Relaxed structures: I4/mcm Zr2Ni(110) on Pa-3 PdSb2(111)

3 cells of Zr2Ni(110) on 1 of PdSb2(111), with [1-1-3] along [10-1]; the film is strained by +1.3% and +0.7% in the plane and −1.0% along its normal. The learned potential PET-MAD placed the film on the substrate, for up to three pairs of terminations. DFT then relaxed up to 6 Å on each side of the interface, with the rest of the substrate held and the rest of the film rigid, and the same atoms of each slab alone.

The interface (18 Ni, 16 Pd, 32 Sb and 36 Zr atoms), relaxed in r2SCAN+rVV10:
102
Lattice="9.185 0 0 -4.5925 7.9545 0 0 0 40.96" pbc="T T F"
Sb 4.592 2.646 6.567
Sb 5.964 0.218 7.642
Sb 1.8 2.673 7.644
Sb 6.013 5.05 7.642
Sb 2.26 0.014 8.665
Sb 8.041 1.937 8.661
Sb 3.488 5.994 8.664
Sb 4.592 2.649 9.445
Pd 4.602 0.011 9.991
Pd 2.307 3.967 9.989
Pd 6.877 3.971 9.992
Pd 0.008 0 10.121
Sb 0.001 5.301 10.423
Sb 1.158 2.018 11.428
Sb -3.424 5.941 11.427
Sb 2.273 7.941 11.424
Sb 3.465 0.652 12.352
Sb 6.889 2.665 12.35
Sb 3.424 4.628 12.352
Sb 0 5.303 13.299
Pd 0 2.651 13.752
Pd 4.593 2.651 13.752
Pd -2.296 6.629 13.752
Pd 2.296 6.629 13.752
Sb 0 0 14.205
Sb 5.753 0.67 15.152
Sb 2.296 2.637 15.152
Sb 5.728 4.647 15.152
Sb -1.135 3.307 16.1
Sb 2.296 5.318 16.1
Sb -1.161 7.284 16.1
Sb 4.586 7.911 17.022
Pd 2.275 1.293 17.472
Pd 6.892 1.324 17.471
Pd -0.008 5.322 17.533
Pd 4.636 5.266 17.509
Sb 4.592 2.626 17.994
Sb 1.206 3.348 18.826
Sb 1.196 7.271 18.877
Sb -2.359 5.218 19.469
Sb -1.235 2.243 19.753
Sb 3.635 6.14 19.811
Sb 1.971 0.171 19.926
Pd 0.084 4.935 20.788
Sb 4.701 2.347 20.888
Pd 2.667 3.895 21.01
Pd -0.168 7.521 21.109
Pd 8.8 0.455 21.457
Zr 7.065 3.542 22.244
Zr 5.588 6.048 22.231
Zr 2.359 6.096 22.527
Zr 2.592 0.905 22.698
Zr 0.765 3.15 22.728
Zr 5.938 0.776 22.911
Zr 4.032 3.46 23.741
Zr -0.541 6.066 23.725
Zr 8.769 0.564 24.148
Ni 4.077 5.937 24.633
Ni 1.743 4.673 24.689
Ni -2.741 7.287 24.651
Ni 4.117 0.72 24.806
Ni 6.408 2.156 24.832
Ni -0.575 3.379 24.767
Zr 6.359 4.731 25.329
Zr 1.83 2.029 25.573
Zr 1.806 7.234 25.575
Zr 7.955 1.92 27.03
Zr 4.853 2.03 26.999
Zr 0.261 4.646 26.979
Zr 3.343 4.63 26.972
Zr -1.259 7.267 26.971
Zr 4.87 7.296 27.04
Zr 1.8 1.984 28.491
Zr 6.393 4.635 28.491
Zr 1.8 7.287 28.491
Ni 4.096 0.657 29.256
Ni 6.391 1.982 29.257
Ni -0.496 3.309 29.256
Ni 1.799 4.633 29.257
Ni 4.096 5.96 29.256
Ni -2.794 7.285 29.257
Zr 8.69 0.66 30.028
Zr 4.097 3.312 30.028
Zr -0.495 5.963 30.028
Zr 5.633 0.632 31.549
Zr 1.04 3.284 31.549
Zr 5.633 5.936 31.549
Zr 2.544 0.678 31.553
Zr 7.136 3.33 31.553
Zr 2.544 5.981 31.553
Zr 8.681 0.658 32.971
Zr 4.089 3.31 32.971
Zr -0.504 5.962 32.971
Ni 4.095 0.657 33.785
Ni 6.39 1.987 33.784
Ni -0.498 3.309 33.785
Ni 1.797 4.638 33.784
Ni 4.095 5.96 33.785
Ni -2.795 7.29 33.784
Zr 1.797 1.984 34.397
Zr 6.39 4.636 34.397
Zr 1.797 7.287 34.397

The strained slab of I4/mcm Zr2Ni(110) alone (18 Ni and 36 Zr atoms), relaxed in r2SCAN+rVV10:
54
Lattice="9.185 0 0 -4.5925 7.9545 0 0 0 25.6" pbc="T T F"
Zr 5.737 0.624 6.99
Zr 2.488 0.706 6.99
Zr 1.144 3.275 6.99
Zr 7.081 3.357 6.99
Zr 5.737 5.927 6.99
Zr 2.488 6.009 6.99
Zr 8.705 0.665 8.141
Zr 4.112 3.317 8.141
Zr -0.48 5.968 8.141
Ni 4.113 0.665 9.013
Ni -0.48 3.317 9.013
Ni 4.113 5.968 9.013
Ni 6.409 1.99 9.061
Ni 1.817 4.642 9.062
Ni -2.776 7.293 9.061
Zr 1.816 1.99 9.812
Zr 6.409 4.642 9.812
Zr 1.816 7.293 9.812
Zr 4.865 2.016 11.267
Zr 7.952 1.965 11.267
Zr 3.36 4.616 11.267
Zr 0.272 4.667 11.267
Zr -1.233 7.268 11.267
Zr 4.865 7.319 11.267
Zr 1.814 1.99 12.771
Zr 6.407 4.641 12.771
Zr 1.814 7.293 12.771
Ni 4.11 0.663 13.535
Ni 6.405 1.988 13.537
Ni -0.482 3.315 13.535
Ni 1.813 4.639 13.537
Ni 4.11 5.966 13.535
Ni -2.78 7.291 13.537
Zr 8.704 0.666 14.308
Zr 4.111 3.318 14.308
Zr -0.481 5.969 14.308
Zr 5.647 0.638 15.829
Zr 2.558 0.684 15.833
Zr 1.054 3.29 15.829
Zr 7.15 3.336 15.833
Zr 5.647 5.941 15.829
Zr 2.558 5.987 15.833
Zr 8.695 0.664 17.25
Zr 4.103 3.316 17.25
Zr -0.49 5.968 17.25
Ni 4.109 0.663 18.065
Ni 6.404 1.993 18.064
Ni -0.484 3.315 18.065
Ni 1.811 4.644 18.064
Ni 4.109 5.966 18.065
Ni -2.781 7.296 18.064
Zr 1.811 1.99 18.677
Zr 6.404 4.641 18.677
Zr 1.811 7.293 18.677

The interface (18 Ni, 16 Pd, 32 Sb and 36 Zr atoms), relaxed in r2SCAN+rVV10:
102
Lattice="9.185 0 0 -4.5925 7.9545 0 0 0 40.32" pbc="T T F"
Sb 6.09 0.186 6.648
Sb 1.696 2.577 6.651
Sb 5.968 5.168 6.654
Sb -1.052 1.977 7.735
Sb 3.392 6.056 7.736
Sb -2.348 7.867 7.729
Sb 4.59 2.656 8.146
Pd 4.653 0.016 8.959
Pd 2.276 3.918 8.958
Pd 6.846 4.018 8.964
Pd -4.588 7.952 9.22
Sb -0.002 5.303 9.414
Sb 6.844 0.011 10.463
Sb 1.187 2.019 10.464
Sb 5.75 5.913 10.466
Sb 3.508 0.651 11.336
Sb 6.868 2.705 11.338
Sb 3.401 4.589 11.337
Sb 0 5.303 12.304
Pd 0 2.651 12.757
Pd 4.593 2.651 12.757
Pd -2.296 6.629 12.757
Pd 2.296 6.629 12.757
Sb 0 0 13.21
Sb 5.753 0.67 14.158
Sb 2.296 2.637 14.158
Sb 5.728 4.647 14.158
Sb -1.135 3.307 15.106
Sb 2.296 5.318 15.106
Sb -1.161 7.284 15.106
Sb 0.047 0.016 16.051
Pd 2.313 1.32 16.487
Pd -0.01 5.31 16.512
Pd 4.601 5.375 16.469
Pd 6.932 1.282 16.564
Sb 4.626 2.686 16.862
Sb 1.041 3.267 17.776
Sb -2.35 5.048 17.829
Sb 1.324 7.172 17.905
Sb 2.276 0.353 19.102
Sb -0.844 1.474 19.061
Pd 6.17 2.868 19.056
Sb 3.527 5.65 19.051
Pd 3.197 2.98 19.188
Pd -0.671 6.338 19.335
Pd 4.743 7.442 20.58
Sb 0.264 4.343 20.698
Sb 4.791 1.713 20.862
Zr 6.327 4.615 21.524
Zr 1.75 7.083 21.477
Zr 1.702 1.808 21.792
Zr 3.201 4.443 21.825
Zr 7.738 1.976 21.945
Zr -1.3 7.188 21.91
Zr 4.727 7.198 23.234
Zr 0.141 4.542 23.469
Zr 4.725 1.91 23.586
Ni 7.013 0.523 23.966
Ni 0.137 1.882 24.029
Ni 2.416 3.206 24.036
Ni 4.775 4.567 23.953
Ni -2.202 5.822 23.955
Ni 0.19 7.182 24.023
Zr 2.408 0.523 24.844
Zr 2.47 5.87 24.755
Zr 7.015 3.251 24.877
Zr 8.537 0.558 26.292
Zr -0.648 5.876 26.33
Zr 5.453 5.926 26.313
Zr 5.472 0.609 26.385
Zr 3.957 3.223 26.369
Zr 0.865 3.257 26.356
Zr 2.414 0.578 27.839
Zr 7.006 3.23 27.839
Zr 2.414 5.881 27.839
Ni 7.005 0.576 28.605
Ni 0.117 1.903 28.603
Ni 2.412 3.228 28.605
Ni 4.71 4.555 28.603
Ni -2.18 5.879 28.605
Ni 0.117 7.206 28.603
Zr 4.711 1.906 29.375
Zr 0.118 4.558 29.375
Zr 4.711 7.209 29.375
Zr 1.654 1.878 30.897
Zr 7.75 1.924 30.901
Zr 6.247 4.53 30.897
Zr 3.158 4.576 30.901
Zr -1.435 7.227 30.901
Zr 1.654 7.181 30.897
Zr 4.702 1.904 32.318
Zr 0.11 4.556 32.318
Zr 4.702 7.207 32.318
Ni 7.003 0.581 33.132
Ni 0.116 1.903 33.133
Ni 2.411 3.233 33.132
Ni 4.708 4.555 33.133
Ni -2.182 5.884 33.132
Ni 0.116 7.206 33.133
Zr 2.411 0.579 33.745
Zr 7.003 3.23 33.745
Zr 2.411 5.881 33.745

The interface (18 Ni, 16 Pd, 32 Sb and 36 Zr atoms), relaxed in r2SCAN+rVV10:
102
Lattice="9.185 0 0 -4.5925 7.9545 0 0 0 40.32" pbc="T T F"
Sb 6.09 0.186 6.665
Sb 1.696 2.577 6.668
Sb 5.968 5.168 6.671
Sb -2.348 7.867 7.746
Sb -1.052 1.977 7.752
Sb 3.392 6.056 7.753
Sb 4.59 2.656 8.163
Pd 4.653 0.016 8.976
Pd 2.276 3.918 8.975
Pd 6.846 4.018 8.98
Pd -4.588 7.952 9.237
Sb -0.002 5.303 9.431
Sb 6.844 0.011 10.48
Sb 1.187 2.019 10.481
Sb 5.75 5.913 10.483
Sb 3.508 0.651 11.353
Sb 6.868 2.705 11.355
Sb 3.401 4.589 11.354
Sb 0 5.303 12.321
Pd 0 2.651 12.774
Pd 4.593 2.651 12.774
Pd -2.296 6.629 12.774
Pd 2.296 6.629 12.774
Sb 0 0 13.227
Sb 5.753 0.67 14.175
Sb 2.296 2.637 14.175
Sb 5.728 4.647 14.175
Sb -1.135 3.307 15.123
Sb 2.296 5.318 15.123
Sb -1.161 7.284 15.123
Sb -4.585 7.939 16.044
Pd 2.301 1.332 16.51
Pd 6.88 1.313 16.508
Pd 4.621 5.277 16.514
Pd 0.001 5.314 16.551
Sb 4.579 2.635 17.225
Sb 1.31 3.398 17.919
Sb -2.283 5.163 17.975
Sb 1.07 7.361 17.994
Sb 8.043 1.96 18.825
Sb 3.474 5.989 18.79
Sb 2.113 0.003 18.861
Pd 9.082 0.002 20.38
Sb 4.594 2.567 20.398
Pd 6.094 0.315 20.613
Pd 1.264 2.768 20.569
Sb 0.054 5.171 20.638
Pd -3.222 5.598 20.578
Zr 3.076 5.179 21.517
Zr 3.112 0.018 21.555
Zr 7.66 2.581 21.624
Ni 3.062 2.566 22.514
Ni 5.385 3.948 22.489
Ni 0.781 1.237 22.565
Ni -1.563 5.259 22.563
Ni 0.852 6.595 22.55
Ni 3.078 7.853 22.578
Zr 5.397 1.257 23.346
Zr 5.371 6.576 23.284
Zr 0.815 3.868 23.375
Zr 3.864 3.915 24.741
Zr -0.726 6.564 24.747
Zr 2.344 1.239 24.764
Zr 8.442 1.265 24.765
Zr 6.92 3.883 24.765
Zr 2.344 6.521 24.784
Zr 5.387 1.268 26.308
Zr 0.802 3.911 26.311
Zr 5.388 6.559 26.291
Ni 0.793 1.266 27.048
Ni 3.09 2.592 27.047
Ni 5.385 3.917 27.048
Ni -1.502 5.244 27.047
Ni 0.793 6.569 27.048
Ni 3.09 7.896 27.047
Zr 7.684 2.592 27.813
Zr 3.091 5.244 27.813
Zr -1.501 7.895 27.813
Zr 1.545 2.614 29.323
Zr 4.632 2.571 29.325
Zr 0.039 5.223 29.325
Zr 6.138 5.265 29.323
Zr 1.545 7.917 29.323
Zr 4.632 7.874 29.325
Zr 7.679 2.592 30.815
Zr 3.086 5.243 30.815
Zr -1.506 7.895 30.815
Ni 0.789 1.27 31.585
Ni 3.086 2.596 31.586
Ni 5.381 3.921 31.585
Ni -1.506 5.247 31.586
Ni 0.789 6.572 31.585
Ni 3.086 7.899 31.586
Zr 5.38 1.27 32.506
Zr 0.787 3.921 32.506
Zr 5.38 6.573 32.506
Zr 2.371 1.185 33.649
Zr 6.964 3.837 33.649
Zr 2.371 6.488 33.649
Zr 8.393 1.363 33.665
Zr 3.8 4.014 33.665
Zr -0.792 6.666 33.665

The strained slab of I4/mcm Zr2Ni(110) alone (18 Ni and 36 Zr atoms), relaxed in r2SCAN+rVV10:
54
Lattice="9.185 0 0 -4.5925 7.9545 0 0 0 25.6" pbc="T T F"
Zr -1.459 2.551 6.965
Zr 3.134 5.202 6.965
Zr -1.459 7.854 6.965
Ni 0.837 1.226 7.53
Ni 3.133 2.552 7.535
Ni 5.43 3.877 7.53
Ni -1.459 5.203 7.535
Ni 0.837 6.529 7.53
Ni 3.133 7.855 7.535
Zr 5.43 1.226 8.369
Zr 0.837 3.878 8.369
Zr -3.755 6.529 8.369
Zr -0.703 1.245 9.78
Zr 2.38 1.206 9.78
Zr -2.213 3.857 9.78
Zr 3.889 3.897 9.78
Zr -0.704 6.548 9.78
Zr 2.38 6.508 9.78
Zr 5.431 1.226 11.325
Zr 0.838 3.877 11.325
Zr -3.754 6.529 11.325
Ni 0.837 1.224 12.068
Ni 3.134 2.551 12.067
Ni 5.43 3.876 12.068
Ni -1.458 5.203 12.067
Ni 0.837 6.527 12.068
Ni 3.134 7.854 12.067
Zr -1.457 2.551 12.833
Zr 3.136 5.202 12.833
Zr -1.457 7.854 12.833
Zr 4.676 2.53 14.345
Zr 1.589 2.573 14.343
Zr -3.003 5.224 14.343
Zr 0.083 5.181 14.345
Zr -4.509 7.833 14.345
Zr 1.589 7.876 14.343
Zr -1.462 2.551 15.835
Zr 3.131 5.202 15.835
Zr -1.462 7.854 15.835
Ni 0.833 1.228 16.605
Ni 3.131 2.555 16.606
Ni 5.426 3.88 16.605
Ni -1.462 5.206 16.606
Ni 0.833 6.531 16.605
Ni 3.131 7.858 16.606
Zr 5.424 1.228 17.526
Zr 0.832 3.88 17.526
Zr -3.761 6.532 17.526
Zr 2.416 1.144 18.669
Zr -0.748 1.321 18.685
Zr -2.177 3.795 18.669
Zr 3.845 3.973 18.685
Zr 2.416 6.447 18.669
Zr -0.748 6.624 18.685
